Relaxed structures from a DFT study of randomly placed N vacancies in TaN (Fm-3m); 5.8 per 100 lattice sites, or 12% of the N sites

They can include metastable forms, forms that only their symmetry keeps from distorting, and reference structures, such as a clean host or a free molecule. Many lattices were held, and may come from another functional. Learned potentials proposed many of the starting structures, and made any amorphous part.

A periodic cell (92 N and 104 Ta atoms), relaxed in PBEsol with the lattice free:
196
Lattice="10.8984 6.5331 0.0027 -6.5328 8.698 -6.5563 -4.3443 6.5125 10.902" pbc="T T T"
N -2.06 8.818 -4.48
N 0.02 10.856 -4.453
N -4.428 6.49 -4.442
N -6.439 8.688 -4.351
N -4.364 10.834 -4.378
Ta -2.156 11.045 -4.39
Ta -0.15 13.035 -4.369
N 2.068 13.047 -4.397
Ta -4.214 8.662 -4.267
Ta 0.066 8.675 -4.255
Ta 2.188 10.882 -4.264
Ta 4.282 13.055 -4.322
Ta 2.211 15.226 -4.345
N -6.537 10.878 -2.356
Ta -2.256 8.65 -2.294
Ta 2.107 8.804 -2.266
Ta -2.185 13.041 -2.344
Ta -2.288 4.339 -2.203
N -0.04 4.364 -2.215
Ta -4.355 6.363 -2.216
Ta 0.051 6.562 -2.248
N 2.262 6.571 -2.172
Ta 6.54 8.692 -2.191
N -2.119 10.841 -2.172
Ta 0.101 10.82 -2.209
Ta -4.341 10.872 -2.199
Ta 4.522 10.85 -2.184
Ta 2.195 13.259 -2.226
Ta 0.167 15.213 -2.194
Ta 4.223 15.249 -2.167
Ta 2.184 17.281 -2.178
N -2.133 6.488 -2.083
N -4.447 8.645 -2.085
N 4.294 8.683 -2.079
N 2.307 11.045 -2.14
N 0.012 13.016 -2.136
N -4.364 13.056 -2.109
N 4.375 13.053 -2.149
N -0.086 8.696 -2.044
Ta 2.172 15.226 -0.165
N 2.18 4.359 -0.076
N 0.051 6.297 -0.119
N -4.209 6.444 -0.056
Ta 6.592 6.532 -0.072
N 2.181 8.724 -0.052
Ta -6.474 10.94 -0.134
Ta 2.085 10.901 -0.05
Ta 6.499 10.857 -0.081
N -2.154 13.113 -0.098
Ta 0.128 17.486 -0.087
Ta -0.034 0.115 -0.005
Ta 2.028 2.146 0.002
Ta 0.014 4.101 -0.03
N -2.201 4.34 -0.044
N 6.565 4.351 0.005
N 4.347 6.532 0.005
Ta 8.825 8.646 -0.018
N 6.613 8.704 -0.024
N -2.187 8.771 -0.031
N -4.341 10.802 0.004
N -0.073 10.771 -0.003
N 4.286 10.927 0.016
Ta -2.214 10.998 0.034
N 2.247 13.063 -0.003
Ta 4.473 13.109 0.03
N -4.459 15.229 -0.001
Ta -2.286 15.225 -0.026
N -0.045 15.266 -0.007
Ta 4.356 4.336 0.132
Ta -2.042 6.574 0.066
Ta 2.131 6.568 0.066
Ta -0.017 8.527 0.115
Ta -4.363 8.566 0.084
Ta 4.4 8.737 0.065
Ta 0.022 13.037 0.127
N -6.552 13.102 0.06
N 4.358 15.301 0.054
N 2.285 17.381 0.088
Ta -4.341 13.039 0.154
Ta -0.031 2.155 1.986
N -8.575 13.062 2.041
N -6.556 15.256 2.032
Ta -2.095 4.307 2.097
N 6.542 6.548 2.142
Ta -4.483 6.614 2.109
Ta -0.043 6.566 2.05
Ta 6.427 8.742 2.128
N -6.531 10.846 2.103
N 4.217 12.912 2.147
Ta -2.157 13.065 2.144
N -2.134 15.265 2.141
N 2.196 15.282 2.077
N -0.041 17.306 2.083
Ta 2.315 4.315 2.182
N 0.082 4.367 2.196
Ta 4.368 6.273 2.193
N -2.274 6.449 2.242
N 2.155 6.516 2.223
N 4.328 8.457 2.193
Ta -2.168 8.623 2.245
Ta 2.213 8.72 2.169
N 8.636 8.696 2.19
N -4.35 8.848 2.225
N 0.033 8.829 2.245
Ta 4.363 10.713 2.206
N -2.177 10.805 2.167
N 2.177 10.902 2.161
N 6.572 10.929 2.196
Ta -4.341 11.064 2.191
Ta -0.018 11.069 2.195
Ta -6.36 13.091 2.243
Ta 1.992 13.079 2.206
Ta 0.026 15.076 2.192
Ta -4.337 15.268 2.184
Ta -2.268 17.423 2.163
Ta 4.369 15.152 2.269
Ta 2.169 17.466 2.288
Ta 0.102 19.531 2.288
N 0.049 6.503 4.212
Ta -6.473 15.184 4.227
Ta -4.301 17.394 4.21
N -2.123 4.305 4.256
N -4.375 6.506 4.262
N 6.488 8.697 4.285
Ta 4.295 8.77 4.309
N 0.066 10.845 4.343
Ta -6.611 10.92 4.3
N -4.409 10.852 4.344
Ta -2.177 10.873 4.307
Ta -8.723 12.962 4.257
Ta -0.073 13.043 4.315
Ta -4.279 13.052 4.31
Ta 4.33 13.179 4.272
Ta -2.17 15.047 4.289
Ta 2.288 15.156 4.292
N -6.558 17.364 4.346
Ta 0.042 17.495 4.254
Ta -2.119 19.641 4.335
Ta 0.011 4.322 4.426
Ta 2.261 6.533 4.389
Ta -2.163 6.582 4.41
N 4.471 6.562 4.365
Ta -4.121 8.694 4.38
Ta -0.202 8.682 4.382
N 2.047 8.68 4.411
Ta 2.28 10.842 4.366
N 4.483 10.988 4.372
N -4.326 15.237 4.445
N 0.046 15.277 4.398
N 4.555 15.328 4.414
N -2.132 17.366 4.379
Ta 6.655 10.862 4.485
N 2.142 12.995 4.454
N -6.503 13.054 4.457
N -8.683 15.157 4.454
N 2.143 17.321 4.514
N 0.047 19.682 4.453
Ta -4.293 6.565 6.426
Ta -0.075 6.56 6.393
N -2.142 15.202 6.445
Ta -2.226 4.291 6.456
Ta -2.174 8.728 6.531
N 0.043 8.721 6.545
N 4.462 8.671 6.511
Ta -4.151 10.841 6.496
Ta 4.24 10.823 6.54
N -6.449 10.871 6.51
Ta -0.207 10.882 6.483
N 2.014 10.887 6.524
N -4.403 13.003 6.485
Ta -2.169 12.98 6.471
N 4.431 13.006 6.503
N 0.041 13.052 6.516
N 2.107 15.209 6.468
Ta 4.256 15.177 6.527
N 0.026 17.394 6.474
N -2.184 6.51 6.65
N -4.409 8.697 6.6
Ta -6.584 13.128 6.635
Ta 2.23 8.726 6.656
N 6.458 10.947 6.673
Ta 2.225 13.044 6.686
Ta -0.016 15.234 6.651
Ta 2.214 17.367 6.72
Ta -2.153 10.873 8.526
N -4.376 6.488 8.643
N -2.078 8.676 8.714
Ta 0.169 8.709 8.724
Ta 2.197 10.869 8.704
N 4.443 10.869 8.711
Ta 0.167 13.039 8.699
N 4.401 15.211 8.689
Ta -2.188 6.486 8.837
N 0.027 10.88 8.752
Ta 4.326 13.026 8.761
Ta -4.328 8.671 8.856

A periodic cell (92 N and 104 Ta atoms), relaxed in PBEsol with the lattice free:
196
Lattice="-10.8606 -0.0041 -6.5448 -4.3269 8.7348 8.7029 4.3441 8.761 -8.7209" pbc="T T T"
Ta -4.386 8.811 -13.221
N -6.54 8.626 -12.981
N -6.632 6.616 -10.988
N -8.65 8.651 -10.97
N -4.262 8.692 -11.045
Ta -2.088 8.877 -10.955
Ta -4.413 6.57 -10.862
N 0.072 8.694 -10.868
Ta -8.664 10.809 -10.863
Ta -4.387 10.83 -10.892
N -6.528 11.065 -10.949
Ta -6.465 8.832 -10.813
N -8.701 13.018 -10.836
Ta -8.815 4.381 -8.851
Ta -6.434 6.564 -8.85
N 2.195 8.618 -8.772
Ta -8.897 8.712 -8.769
Ta -4.42 8.722 -8.838
N -2.191 8.726 -8.753
Ta -6.505 10.787 -8.761
N -6.583 4.408 -8.695
N -4.284 6.463 -8.667
Ta -2.132 6.473 -8.701
N -8.639 6.557 -8.712
Ta 0.031 8.862 -8.701
N -8.706 10.982 -8.712
N -4.341 10.979 -8.71
N -6.564 12.997 -8.738
Ta -8.724 13.225 -8.682
N -6.664 8.662 -8.626
Ta -2.151 10.958 -8.524
N -6.576 6.685 -6.683
N -4.34 8.747 -6.662
N -10.814 2.273 -6.6
N -8.655 4.237 -6.637
N -4.265 4.381 -6.554
N -8.719 8.614 -6.606
Ta 2.173 8.858 -6.608
N -6.361 11.032 -6.615
N -4.358 13.106 -6.61
Ta -10.829 13.185 -6.569
Ta -8.717 15.158 -6.572
N -6.512 15.399 -6.56
Ta -8.651 2.054 -6.487
N -6.511 2.293 -6.5
Ta -2.009 4.407 -6.539
Ta -6.509 4.506 -6.511
Ta -8.699 6.442 -6.498
Ta -0.005 6.532 -6.532
N -10.861 6.61 -6.487
Ta -4.433 6.558 -6.472
N -2.223 6.643 -6.527
N 2.22 6.626 -6.52
N 0.024 8.738 -6.51
Ta -6.543 8.846 -6.466
Ta -2.144 8.904 -6.55
Ta -8.593 10.799 -6.55
Ta -4.123 10.944 -6.511
Ta -0.145 10.946 -6.548
N -10.815 10.967 -6.481
N 2.09 11.067 -6.486
N -8.69 12.943 -6.55
Ta -2.155 13.099 -6.478
Ta -6.539 13.198 -6.521
Ta -10.861 0.106 -6.45
N -10.89 4.267 -4.453
Ta -8.776 4.482 -4.455
Ta -6.455 6.453 -4.488
Ta -4.411 8.754 -4.474
Ta -6.543 10.793 -4.462
Ta -10.889 2.064 -4.406
N -4.263 2.159 -4.437
Ta 0 4.334 -4.397
Ta -4.441 4.394 -4.378
N -2.229 4.386 -4.38
Ta -1.935 6.546 -4.355
Ta 2.015 6.473 -4.385
N -10.859 8.716 -4.415
N -2.219 8.726 -4.392
Ta -8.684 8.838 -4.439
N -4.38 10.945 -4.361
Ta -2.144 10.942 -4.373
N -8.687 11.035 -4.358
N 0.048 10.958 -4.39
N -6.539 13.024 -4.351
N -10.953 13.051 -4.409
Ta -4.317 13.134 -4.379
Ta -8.763 13.203 -4.414
Ta -0.091 13.168 -4.376
Ta -10.747 15.2 -4.424
Ta -6.315 15.255 -4.382
N -8.543 15.38 -4.37
N -8.674 2.268 -4.329
N -6.624 4.261 -4.342
Ta -10.845 6.49 -4.297
N -4.205 6.569 -4.301
N -8.652 6.664 -4.291
Ta -0.001 8.725 -4.332
Ta -6.436 2.117 -4.234
N -6.553 8.617 -4.247
Ta -10.842 10.932 -4.187
Ta -4.321 15.24 -2.365
N -8.62 4.265 -2.28
N -6.601 6.584 -2.331
N -4.303 8.701 -2.296
N -6.443 10.929 -2.262
Ta -2.16 13.045 -2.287
Ta -4.452 2.132 -2.248
Ta 0.017 2.249 -2.235
N -4.163 4.305 -2.243
Ta -6.413 4.43 -2.185
Ta -1.943 4.401 -2.223
Ta -10.825 4.497 -2.211
N -2.242 6.576 -2.247
N -8.664 8.702 -2.23
Ta -2.108 8.779 -2.21
Ta -10.824 8.941 -2.167
Ta -0.048 10.834 -2.204
Ta -12.996 10.91 -2.183
Ta -4.16 10.923 -2.213
N 0.005 13.021 -2.203
Ta -10.92 13.119 -2.198
N -8.683 13.146 -2.223
Ta -6.457 13.176 -2.183
Ta 0.079 15.218 -2.153
N -6.532 15.384 -2.182
N -2.227 2.246 -2.126
Ta -8.751 6.466 -2.1
Ta -4.421 6.493 -2.118
Ta -0.004 6.597 -2.148
N -10.918 6.739 -2.141
N -13.017 8.662 -2.148
Ta -6.477 8.724 -2.056
Ta -8.704 10.962 -2.149
N -4.33 13.081 -2.093
N -2.14 15.297 -2.129
N -6.607 2.275 -2.019
Ta 0.02 4.424 -0.164
Ta -2.153 10.91 -0.203
Ta -4.378 4.449 -0.114
Ta -8.747 4.473 -0.105
Ta -2.148 6.548 -0.111
N -12.946 6.648 -0.065
Ta -6.481 6.564 -0.116
Ta -4.346 8.777 -0.112
Ta -0.029 8.796 -0.144
Ta -13.024 8.858 -0.063
Ta -6.678 10.908 -0.065
Ta -10.772 10.958 -0.052
N -4.353 15.354 -0.091
N -4.301 2.277 -0.046
N -2.176 4.333 0.029
N -6.565 4.384 0.03
Ta -10.762 6.455 -0.009
N -10.855 8.692 -0.003
Ta -8.686 8.909 -0.028
N -4.397 10.941 -0.011
N -12.969 10.988 0.041
Ta -8.696 12.923 -0.037
N -2.119 13.047 -0.03
N -6.496 13.052 -0.015
N -0.065 15.412 -0.016
Ta -2.13 2.089 0.082
N -4.315 6.614 0.122
N -8.622 6.68 0.108
N -6.506 8.734 0.131
N -2.188 8.74 0.066
Ta -2.265 15.153 0.079
Ta -4.304 13.112 0.165
Ta -8.69 10.916 1.987
N -4.294 4.346 2.111
N -6.475 6.555 2.106
N -2.15 6.686 2.072
N -13.052 8.563 2.054
N -4.301 8.722 2.121
N -6.516 10.947 2.144
N -2.127 10.951 2.056
N -8.672 8.735 2.177
Ta -10.893 8.836 2.176
Ta -4.315 10.952 2.212
Ta -2.257 13.083 2.233
Ta -2.131 4.506 2.272
Ta -8.641 6.516 2.332
Ta -4.313 6.497 2.335
Ta -6.452 8.769 2.278
Ta -2.162 8.856 2.302
Ta -2.195 6.457 4.279
N -10.857 8.669 4.311
Ta -6.566 6.488 4.365
Ta -8.646 8.539 4.351
N -6.486 8.716 4.396
Ta -4.33 8.967 4.353
Ta -6.361 10.957 4.361
N -4.367 6.705 4.463
Ta -6.452 8.831 6.497
N -4.31 8.719 6.57

A periodic cell (92 N and 104 Ta atoms), relaxed in PBEsol with the lattice free:
196
Lattice="-0.0042 -8.6988 8.665 -4.3801 8.6947 8.6628 -13.1683 -2.1839 -2.1691" pbc="T T T"
N -13.246 -2.257 0.048
Ta -11.09 -2.192 -0.043
N -8.877 -2.175 -0.045
N -10.944 -0.028 -0.004
N -2.225 -0.036 0.01
Ta -6.575 0.002 1.981
N -13.316 -4.343 2.117
Ta -8.651 -2.251 2.069
N -10.841 -2.103 2.112
N -4.402 -0.126 2.141
N -13.19 0.016 2.075
Ta -4.348 2.052 2.145
N -8.897 -4.376 2.161
Ta -4.465 -2.295 2.16
N -2.246 -2.149 2.175
N -8.762 -0.056 2.216
Ta -10.964 0.149 2.171
Ta -2.248 0.086 2.184
N -15.18 2.087 2.171
Ta -11.123 -4.325 2.264
Ta -13.048 -2.181 2.25
N -6.563 -2.162 2.294
N -6.552 2.166 2.255
Ta -10.965 2.16 4.148
N -6.461 -0.008 4.221
N -13.258 -6.514 4.257
Ta -11.083 -6.467 4.265
N -6.501 -4.403 4.259
Ta -13.083 -4.345 4.279
Ta -8.662 -4.318 4.322
Ta -4.332 -4.269 4.331
Ta -11.08 -2.166 4.259
N -8.851 -2.164 4.285
N -4.468 -2.046 4.33
Ta -13.065 -0.061 4.282
N -2.074 -0.11 4.329
Ta -4.275 0.129 4.336
N -8.787 2.166 4.285
Ta -15.418 2.272 4.3
N -4.429 2.312 4.284
N -6.433 4.335 4.328
N -8.883 -6.483 4.373
N -2.143 -4.456 4.368
Ta -2.316 -2.303 4.353
N -10.847 -0.004 4.371
Ta -8.625 -0.002 4.42
N -15.319 0.104 4.353
Ta -2.236 2.093 4.36
N -13.172 2.184 4.376
N -10.84 4.298 4.37
Ta -8.653 4.336 4.35
Ta -13.189 -8.695 4.465
N -10.865 -4.315 4.474
N -13.258 -2.218 4.484
Ta -6.625 -2.162 4.507
Ta -6.614 2.142 4.504
N -10.912 2.133 6.422
Ta -13.149 -10.737 6.492
Ta -11.147 -8.697 6.48
N -8.879 -8.702 6.473
Ta -4.463 -6.752 6.539
Ta -13.156 -6.693 6.503
N -10.969 -6.508 6.461
N -6.634 -6.471 6.494
N -2.252 -6.502 6.461
N -4.438 -4.526 6.479
N -13.182 -4.405 6.48
N -8.795 -4.384 6.474
Ta -2.273 -4.302 6.54
Ta -6.588 -4.227 6.483
N -15.245 -2.302 6.462
Ta -4.444 -2.251 6.505
N -10.889 -2.179 6.459
Ta -8.653 -2.181 6.507
N -2.158 -2.09 6.515
Ta -15.442 -0.124 6.511
N -4.417 -0.062 6.508
N -13.295 0.029 6.459
Ta -6.575 -0.042 6.482
Ta -2.25 0.103 6.473
N -15.322 2.08 6.461
Ta -8.67 2.122 6.495
Ta -4.444 2.162 6.456
Ta -6.604 4.191 6.483
Ta -15.477 4.276 6.516
N -13.254 4.393 6.474
N -8.809 4.397 6.498
N -10.879 6.456 6.459
N -6.526 6.455 6.47
Ta -11.125 -0.014 6.55
N -8.911 -0.033 6.556
Ta -13.114 2.202 6.632
Ta -11.017 4.284 6.626
N -4.425 4.341 6.563
Ta -8.792 -6.559 6.684
Ta -10.986 -4.335 6.702
Ta -13.1 -2.158 6.687
Ta -6.589 2.146 8.428
Ta -13.174 -8.74 8.511
Ta -6.593 -2.194 8.479
Ta -4.47 -8.709 8.596
Ta -4.301 -4.261 8.614
Ta -15.241 -2.138 8.641
N -6.408 -0.019 8.644
Ta -15.329 2.228 8.641
N -4.444 2.259 8.649
Ta -10.971 6.504 8.65
N -4.448 6.633 8.607
Ta -8.743 -8.649 8.669
Ta -6.65 -6.578 8.655
Ta -2.05 -6.568 8.668
N -13.219 -6.528 8.652
Ta -10.957 -6.53 8.688
N -4.367 -6.475 8.671
Ta -8.791 -4.426 8.678
N -6.54 -4.379 8.684
N -2.143 -4.426 8.722
N -15.236 -4.279 8.7
Ta -13.056 -4.307 8.692
Ta -2.255 -2.265 8.701
Ta -10.977 -2.245 8.676
N -8.783 -2.205 8.714
N -4.433 -2.068 8.669
N -15.296 0.047 8.67
Ta -13.108 0.028 8.664
N -10.827 -0.012 8.655
Ta -8.615 -0.002 8.683
Ta -4.248 0.103 8.687
N -8.788 2.145 8.708
Ta -10.991 2.215 8.675
Ta -13.107 4.312 8.659
Ta -8.947 4.304 8.659
N -6.64 4.324 8.662
N -15.335 4.371 8.726
N -8.762 6.476 8.655
Ta -6.575 6.502 8.657
Ta -4.35 4.407 8.793
N -6.447 -2.218 10.719
N -6.498 2.144 10.66
Ta -11.011 4.349 10.697
Ta -12.962 -6.508 10.804
Ta -8.805 -6.541 10.754
Ta -15.47 -4.434 10.849
Ta -10.941 -4.434 10.789
N -4.488 -4.438 10.802
N -13.249 -4.322 10.842
N -8.819 -4.299 10.847
N -15.24 -2.263 10.8
N -10.833 -2.228 10.835
Ta -4.27 -2.232 10.823
Ta -13.076 -2.119 10.807
Ta -15.526 -0.088 10.812
Ta -11.139 -0.063 10.767
N -13.349 0.044 10.833
Ta -6.676 -0.034 10.786
N -4.396 0.018 10.845
N -15.32 2.149 10.788
Ta -13.106 2.179 10.785
Ta -4.345 2.279 10.838
N -8.745 4.256 10.825
Ta -6.435 4.32 10.827
Ta -4.409 6.394 10.791
N -2.175 -6.412 10.851
Ta -6.678 -4.379 10.852
Ta -2.296 -4.245 10.873
Ta -8.635 -2.113 10.906
N -8.935 0.001 10.864
N -10.884 2.133 10.857
Ta -8.653 2.118 10.92
Ta -4.358 4.353 12.832
Ta -6.719 -2.187 12.946
Ta -6.695 2.102 12.908
N -15.227 -4.275 13.023
Ta -13.034 -4.288 12.964
Ta -4.252 -4.238 13
Ta -11.109 -2.271 12.965
N -8.947 -2.197 13.027
Ta -15.518 -2.138 12.957
N -13.333 -2.112 12.997
N -4.537 -2.076 12.96
N -10.894 -0.094 12.962
N -15.302 0.044 12.979
N -6.477 -0.043 12.984
Ta -13.068 0.062 12.972
Ta -4.268 0.082 13.021
Ta -11.067 2.092 13.01
Ta -8.749 -0.012 13.093
N -8.896 2.214 13.064
N -4.537 2.21 13.064
N -15.291 -2.202 15.131
Ta -4.294 -2.18 15.105
Ta -13.032 -2.14 15.173
Ta -8.756 -2.02 15.161
Ta -10.974 -0.043 15.165
Ta -6.78 -0.012 15.167
N -4.571 -0.017 15.164
